Relaxed structures from a DFT study of a Si vacancy near the interface of Si3N4 on Si(001)

They can include metastable forms and reference structures, such as a clean host or a free molecule. Learned potentials proposed many of the starting structures, and made any amorphous part.

A periodic cell (H18N72Si162, charge -3, net moment 1 μB), relaxed in HSE06:
252
Lattice="11.5491 0 0 0 11.5491 0 0.5542 0.4135 28.1478" pbc="T T T"
H 7.202 2.55 0
N 6.861 3.515 0.042
N 11.398 4.99 0.113
Si 6.557 8.922 0.067
N 6.531 10.609 0.125
H 0.136 5.93 0.353
N 4.046 3.922 0.478
N 4.149 0.193 0.58
Si 9.697 0.415 0.843
Si 9.922 4.522 1.011
Si 9.718 8.441 0.984
Si 2.49 3.45 1.174
Si 5.647 3.781 1.242
Si 2.542 11.499 1.264
Si 2.824 7.702 1.38
Si 5.632 11.386 1.436
Si 5.216 7.8 1.584
Si 9.961 2.325 2.257
Si 2.138 5.641 2.393
Si 9.773 6.362 2.403
Si 9.631 10.154 2.525
Si 5.985 1.889 2.605
Si 5.89 5.777 2.554
Si 2.176 9.617 2.623
Si 2.272 1.784 2.73
Si 5.712 9.649 2.963
Si 0.188 6.026 3.744
Si 0.204 2.114 3.827
Si 8.028 2.12 3.766
Si 7.88 6.018 3.817
Si 0.109 9.829 3.821
Si 3.975 5.731 3.942
Si 7.817 9.787 4.006
Si 4.145 1.9 4.098
Si 3.846 9.679 4.281
Si 0.178 0.181 5.236
Si 7.922 4.042 5.156
Si 0.2 4.078 5.152
Si 0.214 7.873 5.223
Si 7.884 0.219 5.267
Si 7.81 7.824 5.33
Si 4.052 3.89 5.366
Si 3.949 7.644 5.4
Si 4.008 0.082 5.533
Si 9.832 4.042 6.542
Si 9.811 0.158 6.634
Si 2.062 4.019 6.631
Si 6.032 4.008 6.625
Si 9.812 7.83 6.577
Si 2.023 0.147 6.745
Si 6.007 0.126 6.741
Si 2.054 7.686 6.757
Si 5.894 7.676 6.751
Si 9.815 2.139 7.948
Si 2.089 2.118 8.018
Si 5.936 2.104 8.012
Si 9.819 5.935 7.965
Si 2.098 9.687 8.014
Si 5.94 9.675 8.019
Si 9.807 9.743 7.981
Si 2.252 5.788 8.198
Si 5.797 5.766 8.194
Si 7.892 2.161 9.326
Si 0.193 5.906 9.319
Si 7.871 5.918 9.296
Si 11.71 2.165 9.357
Si 4.014 2.384 9.379
Si 4.016 9.654 9.401
Si 7.874 9.717 9.362
Si 11.728 9.725 9.373
Si 4.032 5.04 10.024
Si 4.016 0.233 10.506
Si 7.881 0.187 10.602
Si 11.728 0.182 10.624
Si 7.863 4.08 10.743
Si 4.014 7.562 10.673
Si 7.854 7.786 10.748
Si 11.749 4.078 10.769
Si 11.745 7.787 10.754
Si 5.736 4.244 11.815
Si 2.139 0.258 11.927
Si 5.913 0.274 11.891
Si 2.301 4.234 11.877
Si 9.799 11.684 11.957
Si 9.806 4.073 12.078
Si 2.154 7.842 12.12
Si 5.882 7.846 12.098
Si 9.796 7.78 12.097
Si 2.18 2.248 13.214
Si 5.833 2.272 13.168
Si 5.969 9.908 13.24
Si 9.804 2.076 13.263
Si 9.795 9.766 13.339
Si 2.082 9.893 13.289
Si 5.894 5.913 13.519
Si 2.122 5.926 13.561
Si 9.802 5.92 13.59
Si 7.799 2.083 14.452
Si 11.775 2.076 14.524
Si 4.045 10.044 14.548
Si 4.019 2.238 14.715
Si 7.85 9.774 14.652
Si 11.721 9.808 14.685
Si 7.801 5.867 14.906
Si 11.77 5.945 14.974
Si 4.022 5.943 15.06
Si 4.112 8.232 15.944
Si 7.828 11.777 15.871
Si 11.665 11.77 15.968
Si 4.012 0.326 16.075
Si 7.863 3.761 16.059
Si 11.72 3.81 16.077
Si 7.763 7.897 16.126
Si 11.838 8.006 16.225
Si 3.996 3.827 16.52
Si 9.687 0.703 17.226
H 9.608 9.836 17.152
Si 9.799 3.164 17.256
Si 9.738 8.34 17.281
Si 2 0.26 17.369
Si 5.893 8.556 17.438
Si 2.357 8.698 17.374
Si 6.019 11.733 17.352
Si 6.162 3.236 17.623
Si 1.817 3.325 17.706
N 6.068 10.163 18.149
N 2.122 10.27 18.246
N 6.268 1.569 18.452
N 1.641 1.656 18.47
N 2.775 7.457 18.548
N 5.649 7.417 18.744
H 6.378 6.714 18.8
H 6.824 10.129 18.838
N 9.812 3.997 18.867
N 6.652 4.344 18.945
N 1.343 4.531 18.942
H 11.585 7.209 18.884
Si 9.944 11.16 19.345
N 4.025 5.12 19.444
Si 4.179 6.854 19.402
N 11.147 9.894 19.422
Si 1.36 7.354 19.523
Si 9.838 8.718 19.593
Si 8.232 4.07 19.656
Si 11.337 4.246 19.748
Si 1.258 10.164 19.767
Si 0.798 1.374 20.017
N 8.777 10.082 20.109
N 10.688 0.871 20.182
Si 6.413 1.708 20.199
Si 5.379 4.317 20.184
H 10.07 1.657 20.343
Si 2.473 4.913 20.253
N 1.636 8.749 20.545
N 7.827 2.63 20.607
N 5.113 2.724 20.712
N 0.509 2.924 20.65
N 1.74 6.349 20.807
N 1.604 11.546 20.797
H 4.007 10.251 20.884
N 9.317 7.77 20.984
H 6.171 8.732 20.982
N 8.401 5.052 21.079
N 4.151 7.18 21.188
N 10.955 5.06 21.268
N 5.999 0.581 21.503
Si 2.573 7.731 21.521
H 6.52 5.803 21.609
Si 8.378 9.233 21.582
N 5.782 5.115 21.666
Si 9.602 6.153 21.679
N 6.648 9.25 21.717
N 3.085 4.389 21.81
N 4.002 10.413 21.89
Si 11.255 3.48 22.034
Si 8.315 3.59 21.98
Si 4.897 1.804 22.159
Si 4.281 5.71 22.206
Si 2.657 11.485 22.221
Si 5.718 10.591 22.287
N 3.181 1.585 22.361
N 9.791 2.764 22.369
H 11.598 8.714 22.457
Si 2.509 3.115 22.827
H 11.024 11.561 22.818
N 11.31 7.949 23.054
N 2.408 8.08 23.112
N 0.827 3.047 23.214
N 8.98 9.542 23.224
N 9.278 6.419 23.415
N 8.01 3.803 23.694
N 5.444 2.021 23.826
Si 9.818 8.083 23.825
N 2.094 10.847 23.798
N 10.891 11.522 23.826
N 8.229 0.941 23.874
Si 9.118 2.409 23.894
N 4.22 5.937 23.919
Si 1.111 7.427 23.941
N 6.066 10.814 24.002
N 1.368 5.788 24.122
H 4.425 7.923 24.239
Si 9.229 11.072 24.192
Si 2.666 9.257 24.307
N 3.083 3.517 24.374
Si 6.593 0.872 24.458
Si 8.396 5.316 24.48
H 0.613 5.278 24.571
N 4.299 8.827 24.682
Si 12.002 2.746 24.841
Si 2.836 5.189 24.761
Si 0.801 11.54 24.784
N 7.04 6.274 24.895
Si 5.489 5.624 25.026
N 10.294 2.52 25.056
Si 4.461 2.774 25.078
N 1.402 8.447 25.319
Si 5.566 9.758 25.287
N 1.301 1.482 25.539
N 10.095 8.398 25.547
N 5.227 4.123 25.794
N 11.954 4.075 25.917
N 8.795 10.816 25.858
N 9.117 4.871 26.012
N 6.577 0.99 26.199
N 11.889 10.717 26.157
N 3.927 1.706 26.32
Si 10.31 3.712 26.255
N 6.98 8.817 26.279
Si 11.657 9.042 26.263
Si 8.811 9.207 26.363
N 2.818 5.318 26.5
Si 6.77 7.055 26.451
N 4.748 10.562 26.515
N 5.194 6.496 26.57
Si 5.04 0.609 27.017
Si 2.311 1.697 26.961
H 4.06 10.008 27.004
Si 4.444 5.04 27.087
Si 7.995 11.91 27.053
Si 1.425 4.55 27.184
H 10.237 3.207 27.625
Si 8.59 5.061 27.694
N 7.799 6.563 27.686
Si 11.988 11.063 27.847
N 9.038 1.282 27.917
N 2.077 3.161 27.948
N 11.59 9.238 28.021
N 2.032 11.865 28.01
H 8.378 7.293 28.087
H 3.001 8.299 28.095
N 8.839 8.98 28.067

A periodic cell (H18N72Si162), relaxed in HSE06:
252
Lattice="11.5491 0 0 0 11.5491 0 0.5542 0.4135 28.1478" pbc="T T T"
H 7.208 2.564 0.009
Si 6.557 8.939 0.047
N 6.869 3.53 0.055
N 11.41 5.003 0.13
N 6.546 10.627 0.142
H 0.093 5.976 0.282
N 4.044 3.945 0.481
N 4.154 0.215 0.593
Si 9.705 0.431 0.86
Si 9.921 4.545 1.001
Si 9.716 8.458 0.979
Si 2.493 3.462 1.163
Si 5.644 3.803 1.233
Si 2.549 11.516 1.264
Si 2.823 7.713 1.374
Si 5.64 11.405 1.436
Si 5.216 7.824 1.575
Si 9.977 2.376 2.267
Si 2.133 5.653 2.383
Si 9.769 6.378 2.409
Si 5.883 5.8 2.545
Si 9.613 10.157 2.536
Si 5.985 1.92 2.602
Si 2.176 9.628 2.616
Si 2.278 1.811 2.732
Si 5.71 9.666 2.957
Si 0.194 6.065 3.74
Si 8.032 2.139 3.753
Si 0.237 2.208 3.849
Si 7.869 6.028 3.815
Si 0.104 9.891 3.797
Si 3.968 5.761 3.932
Si 7.796 9.769 4.024
Si 4.146 1.941 4.098
Si 3.849 9.708 4.27
Si 7.897 0.226 5.234
Si 0.163 0.254 5.201
Si 7.958 4.057 5.151
Si 0.271 4.179 5.223
Si 0.137 7.935 5.176
Si 4.072 3.938 5.373
Si 3.924 7.669 5.387
Si 7.752 7.793 5.368
Si 4.006 0.115 5.511
Si 9.863 4.055 6.542
Si 9.811 0.175 6.61
Si 6.057 3.964 6.614
Si 9.772 7.851 6.576
Si 2.008 0.289 6.683
Si 1.99 7.902 6.664
Si 6.022 11.636 6.682
Si 2.181 4.215 6.762
Si 5.807 7.627 6.817
Si 9.842 2.143 7.928
Si 9.813 5.944 7.941
Si 6.027 2.042 7.962
Si 2.082 2.224 8.01
Si 5.93 9.67 7.999
Si 9.777 9.767 7.962
Si 2.023 9.86 7.954
Si 5.817 5.632 8.272
Si 2.19 6.202 8.263
Si 7.943 2.119 9.323
Si 4.076 2.16 9.264
Si 7.897 5.884 9.338
Si 7.854 9.706 9.348
Si 3.957 9.775 9.279
Si 11.718 2.179 9.355
Si 11.696 5.991 9.37
Si 11.686 9.772 9.355
Si 4.309 4.258 10.353
Si 3.731 7.699 10.429
Si 4.016 0.19 10.588
Si 11.714 0.201 10.625
Si 7.896 11.704 10.603
Si 7.991 4.024 10.741
Si 0.245 4.099 10.731
Si 7.801 7.775 10.727
Si 11.624 7.86 10.773
Si 2.109 0.242 11.94
Si 5.945 0.19 11.904
Si 2.312 4.205 11.889
Si 5.737 7.719 11.917
Si 5.989 4.068 11.99
Si 9.8 11.673 11.969
Si 9.893 4.067 12.108
Si 9.707 7.792 12.124
Si 2.048 7.858 12.081
Si 2.223 2.208 13.235
Si 5.9 9.781 13.172
Si 5.89 2.109 13.273
Si 9.84 2.059 13.27
Si 2.06 9.883 13.298
Si 9.763 9.765 13.357
Si 2.159 5.947 13.533
Si 5.864 5.896 13.499
Si 9.802 5.92 13.592
Si 7.863 2.035 14.5
Si 11.799 2.07 14.533
Si 4.03 10.01 14.54
Si 7.796 9.713 14.622
Si 11.699 9.782 14.687
Si 4.041 2.207 14.752
Si 7.792 5.851 14.888
Si 11.783 5.925 14.948
Si 4.025 5.922 15.074
Si 4.116 8.214 15.949
Si 7.824 11.717 15.873
Si 11.68 11.752 15.961
Si 4.016 0.285 16.085
Si 7.853 3.746 16.059
Si 11.728 3.8 16.078
Si 7.765 7.868 16.125
Si 11.853 7.982 16.218
Si 3.999 3.81 16.545
H 9.624 9.8 17.088
Si 9.693 0.671 17.215
Si 9.796 3.155 17.253
Si 9.748 8.309 17.277
Si 5.899 8.534 17.444
Si 2.361 8.682 17.382
Si 6.026 11.713 17.365
Si 2.001 11.79 17.377
Si 6.169 3.217 17.638
Si 1.816 3.313 17.718
N 6.079 10.14 18.143
N 2.118 10.251 18.239
N 6.272 1.554 18.449
N 1.641 1.643 18.458
N 2.769 7.437 18.538
N 5.642 7.389 18.727
H 6.376 6.692 18.805
N 9.813 3.982 18.854
N 6.654 4.331 18.938
N 1.344 4.519 18.937
H 11.589 7.197 18.877
H 6.81 10.104 18.86
Si 9.948 11.145 19.349
N 4.023 5.102 19.432
Si 4.174 6.837 19.404
N 11.149 9.88 19.406
Si 1.358 7.339 19.529
Si 9.837 8.71 19.596
Si 8.234 4.061 19.659
Si 11.337 4.235 19.75
Si 1.258 10.152 19.774
Si 0.799 1.365 20.023
N 8.775 10.075 20.098
N 10.687 0.87 20.159
Si 6.418 1.697 20.212
Si 5.377 4.306 20.186
Si 2.476 4.898 20.259
H 10.066 1.645 20.357
N 1.641 8.736 20.539
N 7.832 2.623 20.605
N 5.113 2.713 20.707
N 0.514 2.915 20.65
N 1.743 6.336 20.808
N 1.606 11.537 20.793
H 4.01 10.244 20.893
N 9.315 7.766 20.977
H 6.154 8.698 21.025
N 8.405 5.046 21.073
N 4.153 7.172 21.18
N 10.955 5.053 21.261
N 6.003 0.577 21.51
Si 2.577 7.724 21.526
H 6.526 5.796 21.601
Si 8.375 9.23 21.586
N 5.786 5.111 21.659
Si 9.605 6.15 21.677
N 6.648 9.248 21.723
N 3.095 4.381 21.81
N 4.004 10.41 21.898
Si 11.257 3.475 22.037
Si 8.318 3.587 21.983
Si 4.896 1.8 22.164
Si 4.287 5.705 22.208
Si 2.661 11.483 22.228
Si 5.718 10.588 22.297
N 3.18 1.582 22.361
N 9.793 2.758 22.369
H 11.601 8.737 22.478
Si 2.512 3.112 22.834
H 11.033 11.555 22.828
N 11.312 7.954 23.05
N 2.412 8.082 23.113
N 0.829 3.047 23.217
N 8.984 9.548 23.223
N 9.282 6.423 23.411
N 8.015 3.81 23.695
N 5.445 2.026 23.829
Si 9.821 8.087 23.825
N 2.093 10.85 23.803
N 10.894 11.528 23.835
N 8.231 0.946 23.878
Si 9.12 2.413 23.899
N 4.224 5.941 23.917
Si 1.111 7.429 23.94
N 6.067 10.821 24.012
N 1.37 5.79 24.114
Si 9.232 11.08 24.195
H 4.426 7.931 24.257
Si 2.665 9.26 24.309
N 3.084 3.521 24.379
Si 6.596 0.879 24.462
Si 8.397 5.325 24.477
H 0.612 5.278 24.554
N 4.296 8.836 24.697
Si 12.002 2.752 24.846
Si 2.837 5.195 24.757
Si 0.804 11.546 24.791
N 7.044 6.287 24.897
Si 5.493 5.634 25.025
N 10.293 2.527 25.064
Si 4.465 2.784 25.08
N 1.401 8.45 25.32
Si 5.562 9.771 25.295
N 1.301 1.49 25.55
N 10.097 8.405 25.551
N 5.231 4.134 25.797
N 11.955 4.084 25.92
N 8.807 10.833 25.87
N 9.117 4.887 26.015
N 6.585 1.002 26.208
N 11.896 10.723 26.168
N 3.931 1.72 26.331
Si 10.311 3.726 26.254
N 6.984 8.832 26.294
Si 11.66 9.046 26.262
Si 8.82 9.221 26.364
N 2.817 5.328 26.5
Si 6.771 7.065 26.451
N 4.761 10.572 26.538
N 5.194 6.511 26.57
Si 5.046 0.625 27.02
Si 2.313 1.71 26.961
H 4.038 10.034 26.993
Si 4.444 5.055 27.08
Si 8.007 11.928 27.059
Si 1.424 4.564 27.181
H 10.234 3.237 27.632
Si 8.587 5.08 27.688
N 7.787 6.577 27.702
N 9.044 1.298 27.947
Si 11.997 11.065 27.852
N 2.074 3.176 27.959
N 11.596 9.242 28.032
N 2.033 11.882 28.025
H 8.381 7.309 28.079
H 2.988 8.304 28.094
N 8.841 8.991 28.073

A periodic cell (H18N72Si162, charge +1, net moment 1 μB), relaxed in HSE06:
252
Lattice="11.5491 0 0 0 11.5491 0 0.5542 0.4135 28.1478" pbc="T T T"
N 6.866 3.521 0.039
Si 6.553 8.932 0.021
N 11.412 4.994 0.127
N 6.547 10.619 0.126
H 0.067 5.979 0.245
N 4.04 3.935 0.472
N 4.151 0.209 0.578
Si 9.7 0.429 0.818
Si 9.917 4.536 0.983
Si 9.71 8.46 0.959
Si 2.488 3.446 1.143
Si 5.641 3.788 1.213
Si 2.546 11.504 1.238
Si 2.816 7.704 1.346
Si 5.638 11.392 1.411
Si 5.21 7.817 1.549
Si 9.954 2.352 2.23
Si 2.124 5.64 2.346
Si 9.76 6.377 2.379
Si 5.883 5.793 2.512
Si 9.612 10.167 2.508
Si 5.986 1.899 2.573
Si 2.168 9.618 2.587
Si 2.27 1.791 2.707
Si 5.707 9.656 2.934
Si 8.024 2.131 3.733
Si 0.183 6.041 3.697
Si 0.203 2.131 3.791
Si 7.865 6.03 3.787
Si 0.097 9.874 3.766
Si 3.962 5.75 3.886
Si 7.799 9.794 3.99
Si 4.147 1.904 4.059
Si 3.841 9.707 4.236
Si 0.165 4.105 5.11
Si 7.926 4.057 5.12
Si 0.132 7.91 5.135
Si 0.16 0.211 5.199
Si 7.888 0.235 5.229
Si 4.067 3.908 5.296
Si 3.946 7.661 5.33
Si 7.788 7.822 5.309
Si 4.006 0.098 5.501
Si 9.822 4.036 6.523
Si 9.804 0.163 6.602
Si 2.083 3.981 6.558
Si 6.023 3.984 6.583
Si 2.015 7.873 6.605
Si 9.785 7.853 6.561
Si 6.013 0.125 6.687
Si 2.012 0.193 6.688
Si 5.85 7.718 6.724
Si 1.81 5.921 7.831
Si 9.815 2.132 7.92
Si 9.786 5.937 7.915
Si 2.046 2.134 7.999
Si 5.997 2.09 7.968
Si 5.958 9.705 7.993
Si 2.053 9.773 7.991
Si 9.791 9.761 7.959
Si 5.874 5.767 8.115
Si 7.918 2.137 9.32
Si 4.037 2.21 9.266
Si 11.689 2.15 9.348
Si 7.87 5.922 9.346
Si 4.007 9.77 9.309
Si 11.667 5.94 9.399
Si 7.874 9.725 9.35
Si 11.699 9.754 9.356
Si 4.132 4.254 10.491
Si 4.018 0.219 10.59
Si 7.896 0.175 10.604
Si 11.715 0.184 10.63
Si 7.935 4.046 10.731
Si 7.864 7.81 10.748
Si 3.977 7.88 10.748
Si 11.746 4.051 10.751
Si 11.709 7.848 10.768
Si 2.11 0.239 11.946
Si 5.95 0.234 11.91
Si 5.944 4.132 12.002
Si 2.215 4.18 11.983
Si 9.8 11.678 11.971
Si 9.837 4.074 12.112
Si 5.909 7.817 12.097
Si 9.781 7.789 12.124
Si 2.098 7.856 12.144
Si 9.822 2.063 13.272
Si 2.195 2.177 13.284
Si 5.875 2.152 13.279
Si 2.073 9.899 13.332
Si 5.968 9.881 13.265
Si 9.793 9.771 13.36
Si 2.156 5.948 13.592
Si 5.891 5.92 13.564
Si 9.812 5.925 13.603
Si 7.853 2.051 14.508
Si 11.769 2.069 14.558
Si 4.048 10.034 14.568
Si 7.856 9.752 14.674
Si 11.708 9.8 14.711
Si 4.035 2.22 14.771
Si 7.819 5.857 14.926
Si 11.777 5.936 14.983
Si 4.034 5.933 15.114
Si 7.848 11.747 15.904
Si 4.125 8.23 15.967
Si 11.669 11.762 15.991
Si 4.021 0.301 16.109
Si 7.868 3.752 16.078
Si 11.729 3.806 16.093
Si 7.778 7.884 16.145
Si 11.854 7.997 16.237
Si 4.002 3.817 16.569
H 9.629 9.819 17.103
Si 9.699 0.694 17.254
Si 9.804 3.164 17.274
Si 9.755 8.33 17.297
Si 2.365 8.694 17.393
Si 6.036 11.721 17.379
Si 2.003 11.802 17.392
Si 5.908 8.544 17.46
Si 6.175 3.224 17.648
Si 1.816 3.318 17.732
N 6.087 10.15 18.156
N 2.119 10.261 18.245
N 6.28 1.563 18.453
N 1.641 1.652 18.469
N 2.774 7.443 18.538
N 5.648 7.392 18.731
H 6.384 6.699 18.816
N 9.814 3.998 18.863
N 6.655 4.34 18.942
N 1.344 4.529 18.937
H 11.592 7.204 18.875
H 6.811 10.114 18.882
N 4.024 5.105 19.429
Si 4.178 6.84 19.407
N 11.149 9.892 19.417
Si 9.948 11.156 19.377
Si 1.361 7.343 19.529
Si 9.839 8.72 19.61
Si 8.234 4.071 19.666
Si 11.339 4.248 19.755
Si 1.258 10.159 19.781
Si 0.799 1.373 20.037
N 8.775 10.082 20.11
N 10.688 0.878 20.186
Si 6.422 1.703 20.216
Si 5.377 4.31 20.189
Si 2.477 4.902 20.26
H 10.068 1.652 20.391
N 1.644 8.74 20.538
N 7.833 2.63 20.607
N 5.113 2.715 20.704
N 0.517 2.928 20.652
N 1.746 6.34 20.807
N 1.607 11.543 20.797
H 4.008 10.25 20.885
N 9.312 7.769 20.979
H 6.146 8.684 21.034
N 8.403 5.054 21.078
N 4.157 7.175 21.18
N 10.956 5.063 21.265
N 6.002 0.577 21.505
Si 2.58 7.728 21.523
H 6.527 5.797 21.603
Si 8.368 9.228 21.59
N 5.786 5.113 21.661
Si 9.605 6.155 21.679
N 6.642 9.244 21.722
N 3.096 4.383 21.808
N 4.002 10.41 21.892
Si 11.256 3.484 22.039
Si 8.315 3.594 21.986
Si 4.894 1.801 22.158
Si 4.287 5.707 22.208
Si 2.662 11.484 22.227
Si 5.715 10.587 22.29
N 3.179 1.584 22.358
N 9.792 2.767 22.369
H 11.6 8.74 22.475
Si 2.51 3.114 22.829
H 11.026 11.568 22.814
N 11.311 7.954 23.044
N 2.412 8.081 23.11
N 0.828 3.048 23.214
N 8.98 9.545 23.224
N 9.282 6.423 23.412
N 8.01 3.809 23.696
N 5.443 2.027 23.821
Si 9.821 8.085 23.819
N 2.094 10.848 23.799
N 10.891 11.53 23.821
N 8.229 0.945 23.869
Si 9.117 2.412 23.895
N 4.221 5.942 23.916
Si 1.11 7.427 23.933
N 6.065 10.82 24.003
N 1.368 5.788 24.106
Si 9.231 11.079 24.183
H 4.424 7.927 24.25
Si 2.665 9.257 24.305
Si 6.594 0.878 24.449
N 3.082 3.521 24.375
H 0.608 5.275 24.539
Si 8.395 5.325 24.473
N 4.295 8.832 24.691
Si 11.997 2.749 24.838
Si 2.834 5.195 24.751
Si 0.8 11.543 24.776
N 7.042 6.285 24.893
Si 5.492 5.631 25.019
N 10.289 2.523 25.062
Si 4.464 2.784 25.07
N 1.402 8.445 25.315
Si 5.56 9.769 25.282
N 1.295 1.485 25.539
N 10.098 8.399 25.545
N 5.23 4.131 25.792
N 11.952 4.082 25.91
N 8.805 10.829 25.858
N 9.117 4.888 26.011
N 6.579 0.999 26.195
Si 10.31 3.725 26.246
Si 11.658 9.041 26.249
N 11.888 10.717 26.151
N 3.927 1.718 26.319
N 6.984 8.828 26.285
Si 8.82 9.217 26.349
Si 6.768 7.061 26.445
N 2.815 5.326 26.496
N 4.762 10.566 26.53
N 5.192 6.507 26.569
Si 2.309 1.706 26.943
Si 5.041 0.621 27.003
H 4.03 10.031 26.973
Si 7.999 11.922 27.037
Si 4.441 5.051 27.071
Si 1.422 4.56 27.169
H 10.239 3.242 27.628
Si 8.58 5.075 27.676
N 7.781 6.573 27.702
Si 11.994 11.061 27.829
N 9.03 1.301 27.923
N 2.067 3.169 27.946
N 11.595 9.242 28.021
N 2.028 11.876 28.006
H 7.757 2.968 28.128
H 8.386 7.304 28.063
H 2.979 8.296 28.068
N 8.838 8.986 28.059
